Relaxed structures: amorphous Si90Mg10 oxynitride with 25% N

A learned potential made each cell by melting and quenching, and DFT then relaxed it at 0 K.

A cell of the glass, with its volume free (Mg4N16O48Si34), relaxed in r2SCAN+rVV10:
102
Lattice="11.3455 0 0 0 11.3455 0 0 0 11.3455" pbc="T T T"
Si 7.556 10.017 0.072
N 4.648 5.565 0.181
O 4.839 0.483 0.429
O 7.328 8.463 0.452
Si 2.684 8.547 0.642
O 1.357 9.5 0.731
Si 1.488 11.173 0.665
Si 10.227 10.565 0.865
N 11.29 0.441 1.024
Mg 10.989 2.615 1.147
O 3.924 9.428 1.189
Mg 8.5 5.326 1.386
O 2.543 7.049 1.409
O 7.359 10.967 1.375
Si 4.132 11.01 1.64
Si 5.172 5.362 1.701
O 2.615 0.257 1.758
Si 7.214 7.828 1.944
O 10.117 9.404 1.933
O 10.19 4.357 1.998
O 6.512 6.344 1.968
O 11.136 6.982 2.344
O 8.71 7.143 2.29
O 5.744 3.935 2.438
O 1.292 4.996 2.798
Si 2.47 6.138 2.821
Si 10.001 8.039 2.8
Si 11.074 5.415 2.872
Si 6.752 10.633 2.871
N 3.961 5.421 2.974
N 5.103 11.039 2.999
N 7.02 8.97 3.129
O 3.502 2.664 3.493
Si 4.532 3.904 3.589
O 7.552 0.441 3.75
O 2.041 7.219 3.928
O 1.313 1.455 4.101
O 10.128 0.573 4.278
O 10.4 5.573 4.334
O 9.746 8.428 4.333
O 3.639 9.244 4.348
Si 4.489 10.636 4.589
Si 2.827 1.759 4.712
Mg 7.782 8.176 4.804
Si 8.628 0.657 4.904
Si 2.927 7.993 5.032
Si 0.213 0.811 5.106
O 4.948 3.935 5.167
N 3.677 0.493 5.312
O 5.855 10.106 5.378
O 3.998 6.922 5.595
O 8.191 6.394 5.708
Si 9.708 5.725 5.782
Mg 10.186 9.647 5.764
N 0.588 10.701 5.779
O 8.562 1.948 5.866
O 8.449 10.664 5.864
N 2.584 2.845 6.126
O 1.899 8.396 6.197
N 11.268 2.016 6.309
O 9.59 4.254 6.343
Si 4.112 3.512 6.524
Si 6.958 10.147 6.572
Si 9.757 2.699 6.709
O 10.549 6.703 6.748
N 7.454 8.581 6.893
Si 1.235 9.705 6.912
O 5.971 6.263 7.137
Si 4.385 6.374 7.066
Si 1.358 2.354 7.235
Si 7.419 6.93 7.174
O 5.077 2.483 7.34
O 6.533 0.109 7.428
O 3.826 4.881 7.362
O 11.074 9.09 7.462
O 1.843 1.021 8.051
Si 5.496 1.163 8.132
O 3.816 7.446 8.113
Si 10.969 7.584 8.051
O 9.615 2.677 8.327
O 8.179 6.109 8.333
O 0.85 3.4 8.392
N 2.171 9.742 8.386
N 1.14 7.085 8.65
Si 2.557 8.103 8.896
N 4.297 0.224 9.006
Si 2.618 11.307 8.995
Si 10.753 3.384 9.272
N 10.624 5.119 9.349
O 9.924 7.61 9.299
O 6.235 1.551 9.578
Si 0.871 5.673 9.562
Si 9.22 6.132 9.594
Si 5.436 0.316 10.305
O 6.496 10.405 10.292
O 2.062 0.132 10.529
N 3.009 7.83 10.513
O 10.8 2.724 10.684
N 1.917 5.18 10.674
O 8.54 5.837 10.969
Si 3.195 6.14 11.099
O 9.143 10.354 11.052

A cell of the glass, with its volume free (Mg4N16O48Si34), relaxed in r2SCAN+rVV10:
102
Lattice="10.7914 0 0 0 10.7914 0 0 0 10.7914" pbc="T T T"
O 6.799 5.839 0.172
O 4.809 8.576 0.296
Si 8.036 6.862 0.425
Si 6.462 1.323 0.53
N 7.639 8.477 0.589
O 10.227 2.968 0.723
N 3.245 0.263 0.909
O 7.986 1.645 0.931
O 0.629 7.249 0.877
O 5.441 2.482 0.972
N 6.012 10.567 1.011
Si 0.998 3.091 1.2
Si 4.423 9.837 1.258
O 4.026 4.574 1.744
O 8.797 6.528 1.799
O 1.26 1.652 1.947
Mg 7.814 9.906 2.205
Si 4.86 3.2 2.266
Si 2.685 1.042 2.388
O 1.459 4.176 2.395
Si 1.036 7.337 2.482
O 2.468 6.527 2.62
O 4.024 9.102 2.625
Si 2.81 4.963 2.871
N 3.752 2.199 3.073
Si 9.237 7.332 3.156
N 9.388 9.058 3.183
N 1.281 8.853 3.285
O 7.73 0.958 3.383
N 6.088 3.539 3.424
O 10.696 6.622 3.395
O 2.668 0.113 3.75
O 5.602 6.391 3.745
O 6.632 9.013 3.724
Si 2.855 9.287 3.723
Si 7.121 2.267 4.08
Si 10.678 9.582 4.14
O 8.144 6.84 4.241
N 3.664 4.519 4.334
Si 6.67 7.525 4.318
Si 5.429 4.884 4.369
O 0.017 0.433 4.67
Si 3.302 2.826 4.659
O 1.706 2.574 4.765
Mg 7.366 10.401 4.896
O 3.41 8.538 5.035
O 8.093 3.122 5.077
O 6.203 1.321 5.167
Si 0.651 1.641 5.594
O 10.503 8.87 5.615
N 6.248 4.905 5.881
O 6.438 7.646 5.931
N 3.967 2.253 6.205
O 10.467 2.802 6.287
Si 7.544 3.921 6.395
Si 3.537 7.792 6.454
Si 5.54 1.722 6.59
O 4.324 6.388 6.626
O 8.246 10.091 6.626
O 1.588 1.04 6.819
Si 5.943 6.349 6.778
Si 9.529 9.085 6.887
O 0.423 5.484 7.018
O 2.085 7.449 6.989
Si 10.307 4.127 7.258
N 8.725 4.8 7.288
O 4.442 8.78 7.325
O 5.472 0.338 7.438
Si 2.76 2.001 7.442
N 6.805 2.635 7.385
O 9.018 7.608 7.356
O 2.174 3.447 7.777
Si 1.286 6.483 7.976
O 10.393 9.854 8.012
Mg 7.747 0.271 8.342
N 6.733 6.338 8.301
Si 8.485 6.36 8.252
Si 4.92 9.879 8.329
O 10.682 3.691 8.799
O 3.315 1.546 8.904
O 0.634 7.555 8.968
Si 6.763 2.966 9.071
O 1.933 5.484 9.112
O 6.33 9.562 9.139
Si 1.459 3.887 9.18
O 3.691 10.019 9.342
O 5.65 4.066 9.402
Si 10.502 10.505 9.502
N 9.344 0.911 9.573
O 6.39 1.46 9.667
Si 5.846 5.695 9.654
O 1.223 0.264 9.804
O 8.166 3.331 9.783
O 4.408 6.278 9.805
N 9.149 6.652 9.878
Si 2.798 0.414 10.004
Si 10.546 7.65 10.308
O 10.275 9.239 10.518
Si 9.092 2.216 10.608
N 1.99 3.454 10.683
Mg 3.211 5.178 10.716
Si 6.315 9.138 10.758

A cell of the glass, with its volume free (Mg3N16O47Si34), relaxed in r2SCAN+rVV10:
100
Lattice="11.0008 0 0 0 11.0008 0 0 0 11.0008" pbc="T T T"
N 6.568 1.41 0.174
N 0.596 2.996 0.152
O 6.542 9.547 0.427
O 2.984 1.655 0.563
O 2.669 4.458 0.734
N 10.197 8.206 0.803
N 5.275 3.592 0.906
O 0.176 5.643 0.87
O 6.753 6.844 0.892
N 2.052 7.544 1.038
Si 1.086 4.328 1.086
O 9.171 3.405 1.238
Si 0.324 7.203 1.376
Si 4.061 4.47 1.509
O 4.614 8.264 1.539
Si 6.238 8.298 1.451
Si 6.076 2.241 1.586
Si 3.443 1.245 2.052
Si 3.369 7.382 2.056
O 5.023 1.15 2.288
O 2.694 10.826 2.255
N 4.022 5.777 2.542
Si 8.686 3.426 2.776
N 0.823 4.14 2.799
N 7.129 2.686 2.865
O 6.83 8.66 2.885
O 2.973 2.54 2.989
O 0.028 6.951 3.128
O 0.775 1.302 3.268
Mg 9.955 0.417 3.389
O 9.223 4.873 3.355
N 0.265 9.824 3.372
Si 1.597 10.792 3.461
Si 1.461 2.767 3.622
Si 10.787 5.273 3.635
O 2.954 7.62 3.638
N 8.004 0.01 3.896
O 9.25 2.288 3.881
Si 10.67 8.473 4.114
Si 7.676 9.378 4.084
Si 7.64 1.624 4.198
Si 3.626 6.191 4.173
O 9.055 8.494 4.201
O 2.593 10.982 4.7
O 1.298 3.016 5.18
O 0.239 5.329 5.164
O 4.868 6.611 5.199
N 2.999 5.118 5.308
O 6.717 9.045 5.403
O 6.975 2.091 5.583
O 0.303 8.275 5.57
Mg 4.777 8.517 5.77
Si 1.482 4.476 5.918
O 2.937 8.891 5.962
Si 4.44 5.357 6.335
Si 2.852 10.76 6.307
N 5.639 4.362 6.653
Si 1.468 8.652 6.66
O 2.416 1.332 6.786
O 4.465 10.717 6.768
Si 6.441 2.949 6.931
Si 6.963 8.999 7.078
O 8.428 8.35 7.279
N 1.518 10.196 7.351
O 1.467 7.337 7.548
O 6.944 10.558 7.527
N 1.479 4.52 7.553
N 5.647 8.12 7.601
O 7.89 3.275 7.737
O 3.755 6.211 7.72
O 8.736 5.742 7.83
Si 5.527 0.338 7.891
Si 1.407 0.803 7.941
N 5.655 1.968 8.069
Si 1.986 5.935 8.143
O 10.828 1.018 8.361
Si 8.801 7.251 8.393
Si 8.394 4.43 8.695
Si 4.651 7.373 8.66
O 10.198 7.547 9.075
O 2.177 1.463 9.229
O 5.255 10.684 9.426
O 3.586 8.25 9.546
O 7.696 7.337 9.586
O 9.625 4.048 9.656
O 1.997 6.24 9.739
Si 10.303 0.447 9.799
O 5.24 6.384 9.827
O 9.661 9.988 9.765
Mg 5.826 2.915 9.886
O 7.192 4.754 9.872
O 1.108 8.875 9.95
Si 2.22 7.772 10.299
Si 10.502 8.65 10.251
O 9.305 1.565 10.405
Si 6.757 6.293 10.353
Si 1.609 1.65 10.716
Si 6.154 10.917 10.715
Si 9.903 3.006 10.847
O 0.548 0.415 10.887

A cell of the glass, with its volume free (Mg4N16O48Si34), relaxed in r2SCAN+rVV10:
102
Lattice="11.1134 0 0 0 11.1134 0 0 0 11.1134" pbc="T T T"
O 2.289 5.482 0.02
N 9.321 8.623 0.314
O 3.466 2.931 0.532
Si 1.606 6.894 0.511
Si 4.071 8.387 0.54
Si 0.982 0.964 0.552
O 6.114 1.344 0.691
Si 7.997 9.606 0.754
Mg 4.228 0.64 1.01
Si 9.611 0.969 1.019
O 6.086 3.997 1.062
N 2.279 0.154 1.22
Si 10.32 9.706 1.197
O 4.578 9.774 1.432
O 4.408 7.116 1.531
O 6.955 8.886 1.707
N 8.97 10.686 1.733
N 10.983 1.675 1.776
Si 6.181 2.631 1.786
Si 3.468 3.257 2.119
N 1.792 6.766 2.249
N 0.425 9.284 2.212
O 4.712 2.256 2.52
O 3.75 4.763 2.47
Si 3.428 6.324 2.59
Si 5.797 9.608 2.568
Si 1.757 10.389 2.577
O 2.073 2.776 2.678
O 7.451 2.476 2.757
Si 1.231 8.082 3.186
Si 0.849 1.907 3.269
O 6.055 11.038 3.266
O 2.513 9.167 3.381
O 1.319 0.39 3.677
O 5.498 8.575 3.682
O 3.83 6.677 4.108
Si 7.626 2.717 4.381
O 0.509 7.703 4.543
O 9.021 1.908 4.661
N 0.597 2.635 4.792
Si 5.025 7.546 4.765
Si 6.038 0.319 4.918
N 7.79 4.298 4.921
N 6.19 2.06 5.073
O 9.818 5.94 5.059
O 3.522 2.996 5.203
O 6.293 6.682 5.18
O 4.417 0.127 5.255
Si 10.295 2.087 5.685
Si 10.478 7.316 5.672
Si 2.011 2.857 5.838
O 7.148 10.699 5.76
Si 5.001 2.964 5.924
Si 6.758 5.307 5.858
Si 9.089 4.8 5.966
O 4.506 8.468 5.97
O 9.645 8.572 6.102
O 5.389 4.512 6.172
N 10.607 0.595 6.415
O 2.509 6.952 6.395
Si 3.451 0.071 6.537
O 9.906 3.49 6.519
O 1.734 4.312 6.591
Mg 8.896 10.294 6.627
N 2.234 1.326 6.705
N 2.27 9.893 6.691
Si 3.132 8.388 6.777
Si 0.994 0.137 6.988
O 0.093 6.556 6.955
N 7.972 5.58 7.056
Si 1.527 5.852 7.094
O 4.854 2.409 7.459
O 4.5 11.011 7.819
O 6.455 7.402 8.392
O 3.678 8.278 8.351
Si 5.009 1.245 8.542
Si 7.755 6.328 8.593
O 0.891 10.899 8.643
O 1.844 6.003 8.671
O 9.217 10.613 8.658
O 9.126 7.141 9.082
Si 4.989 7.47 9.112
O 6.496 1.304 9.193
O 2.928 3.758 9.221
Mg 2.014 9.084 9.314
Si 10.588 10.431 9.364
O 11.1 8.829 9.488
Si 2.959 5.347 9.645
N 4.492 5.949 9.58
O 3.945 1.364 9.808
O 7.468 5.324 9.77
Si 2.867 2.534 10.212
Si 10.1 7.696 10.21
O 1.383 1.948 10.441
O 5.149 8.447 10.434
Si 7.176 0.928 10.6
O 7.253 10.436 10.698
Mg 5.933 5.156 10.759
O 0.071 6.819 11.048
O 8.567 1.663 11.08
N 2.484 8.276 11.101
N 10.796 11.025 11.065

A cell of the glass, with its volume free (Mg4N16O48Si34), relaxed in r2SCAN+rVV10:
102
Lattice="11.1002 0 0 0 11.1002 0 0 0 11.1002" pbc="T T T"
N 4.2 3.441 0.031
Si 6.344 8.448 0.003
Si 7.187 2.197 0.101
Si 3.01 4.691 0.204
N 6.166 10.079 0.318
Si 0.424 3.704 0.798
N 8.755 6.053 0.765
Si 9.5 0.483 0.855
Si 7.527 4.802 0.98
N 5.927 5.173 1.503
O 6.473 7.764 1.5
N 6.78 2.081 1.745
Si 4.72 3.925 1.665
O 11.071 4.925 1.738
O 1.018 2.549 1.751
N 3.158 4.758 1.884
O 9.652 10.273 1.852
Mg 6.4 0.055 2.009
O 9.446 1.669 1.992
Si 9.577 5.34 2.162
N 8.414 4.129 2.293
Si 5.645 6.663 2.333
O 4.087 7.166 2.361
Si 8.168 2.501 2.619
O 2.953 1.25 2.874
Si 2.969 6.085 2.911
Si 1.393 1.698 3.058
O 4.786 3.167 3.116
O 1.523 6.788 3.09
O 0.477 0.395 3.217
Si 10.447 10.353 3.309
O 0.119 8.952 3.507
O 9.648 5.946 3.634
O 5.34 0.674 3.679
Si 4.175 1.841 3.746
O 6.001 6.428 3.932
O 6.893 9.904 4.115
O 8.167 2.048 4.184
Si 0.95 7.781 4.25
O 3.498 5.641 4.387
O 1.34 2.513 4.464
O 8.693 8.032 4.535
O 4.199 9.726 4.677
Si 5.547 10.549 4.739
N 9.383 10.698 4.672
Si 9.534 6.74 5.016
Si 4.869 6.128 5.088
O 2.18 8.29 5.116
Si 8.212 9.436 5.101
Si 8.967 1.174 5.295
O 3.747 1.985 5.317
O 11.067 7.103 5.352
Si 3.536 8.736 5.822
Si 2.192 2.492 5.865
O 4.625 7.518 5.905
O 9.99 2.208 6.118
O 5.268 4.989 6.17
O 8.867 6.061 6.325
O 5.695 11.09 6.283
N 7.981 1.082 6.749
O 2.149 3.822 6.68
N 7.667 9.318 6.683
O 1.957 1.154 6.832
Mg 3.941 0.508 7.037
N 3.318 9.583 7.233
Si 7.121 10.811 7.193
Si 8.953 2.328 7.426
O 8.351 3.837 7.564
Si 8.297 5.438 7.712
Si 5.283 5.193 7.785
O 6.751 6.018 7.938
O 0.61 8.702 8.068
O 4.089 6.202 8.238
Mg 6.783 8.171 8.347
Si 2.081 9.427 8.325
Mg 1.361 4.206 8.366
Si 2.05 1.291 8.559
O 0.854 5.987 8.575
N 3.668 1.68 8.722
O 5.278 3.854 8.652
O 6.709 10.494 8.739
O 9.41 1.868 8.876
O 9.004 6.02 9.044
N 0.907 2.351 9.057
Si 0.669 7.43 9.099
O 1.791 10.831 9.052
O 2.422 8.084 9.423
Si 4.704 2.607 9.64
Si 3.894 7.144 9.578
Si 10.665 1.96 9.907
N 5.325 7.901 9.873
N 6.014 1.629 10.117
Si 6.691 0.058 10.254
O 10.611 7.576 10.273
O 7.86 8.058 10.265
Si 9.09 6.933 10.422
O 3.319 6.129 10.68
O 7.496 3.765 10.817
O 1.521 4.298 10.835
O 10.738 0.653 10.914
O 10.324 3.201 10.945
N 8.134 0.728 10.972

A cell of the glass, with its volume free (Mg4N16O48Si34), relaxed in r2SCAN+rVV10:
102
Lattice="11.1311 0 0 0 11.1311 0 0 0 11.1311" pbc="T T T"
Si 4.429 1.869 0.1
O 3.282 0.715 0.286
O 7.863 7.385 0.39
Si 11.056 4.628 0.528
N 9.56 9.683 0.716
Si 3.415 10.322 0.839
O 1.172 5.411 1.187
O 3.761 5.391 1.273
O 5.379 2.096 1.37
Si 8.345 8.667 1.353
O 2.039 9.793 1.491
O 10.196 3.901 1.61
O 7.062 9.655 1.571
O 4.488 10.294 1.987
Si 2.416 5.696 2.145
O 2.354 7.257 2.509
Mg 10.089 10.62 2.546
Si 5.927 10.121 2.616
O 8.89 7.979 2.722
Si 1.821 8.756 2.738
Si 5.728 2.032 2.948
O 0.207 8.832 2.948
O 9.528 1.273 3.004
Mg 10.841 2.774 2.997
O 6.119 0.459 3.277
O 1.505 2.241 3.431
O 7.157 2.713 3.355
O 2.387 4.703 3.394
O 5.854 8.877 3.627
N 4.437 2.82 3.753
Si 2.678 3.16 3.947
Si 10.033 8.276 3.876
Si 8.53 2.095 4.02
O 2.675 9.297 3.984
O 9.504 3.329 4.485
N 9.618 9.747 4.566
O 10.407 6.967 4.7
O 4.831 5.362 5.049
Si 4.652 3.736 5.192
Mg 9.966 5.086 5.22
Si 5.759 8.753 5.214
N 8.094 0.925 5.256
Si 2.88 8.924 5.556
N 2.994 3.474 5.653
O 7.066 7.889 5.66
O 5.755 10.34 5.688
Si 9.173 10.769 5.732
N 4.356 7.967 5.793
O 5.973 3.237 5.976
O 0.741 5.118 6.12
Si 6.841 0.283 6.182
O 1.59 8.313 6.194
O 3.184 10.42 6.166
Si 4.585 6.322 6.345
Mg 0.29 7.011 6.47
Si 2.087 4.443 6.743
N 8.874 6.052 6.83
O 10.147 0.203 6.851
Si 7.451 6.969 6.95
O 7.868 10.242 6.924
N 3.27 5.658 7.302
Si 6.709 2.913 7.371
O 8.232 3.451 7.418
N 6.012 6.093 7.37
O 1.352 0.699 7.493
N 6.47 1.236 7.535
Si 2.743 11.08 7.544
Si 8.86 4.851 8.014
Si 11.033 0.489 8.144
O 3.857 0.982 8.084
O 1.613 3.56 8.062
O 7.491 8.053 8.221
Si 7.243 9.613 8.389
O 10.35 4.476 8.46
O 0.624 7.554 8.485
O 5.998 3.638 8.617
Si 5.333 0.659 8.65
N 5.578 10.054 8.688
O 4.013 7.718 8.76
N 2.614 9.856 8.754
O 10.7 1.895 8.852
Si 6.193 5.244 8.889
Si 3.578 6.179 8.893
Si 0.285 3.362 8.962
Si 1.163 9.106 9.172
N 10.977 10.241 9.218
Si 4.145 9.213 9.271
N 7.879 5.48 9.386
O 8.235 10.234 9.498
O 9.61 7.975 9.75
N 4.894 5.575 9.879
O 2.496 5.629 10.002
Si 0.015 7.189 10.014
O 5.459 1.329 10.098
Si 9.615 9.698 10.194
Si 8.709 6.574 10.416
O 0.542 3.619 10.527
O 1.037 8.3 10.645
O 3.675 3.244 10.841
N 10.3 5.962 10.794
Si 3.731 4.859 10.891
O 4.037 9.304 10.87
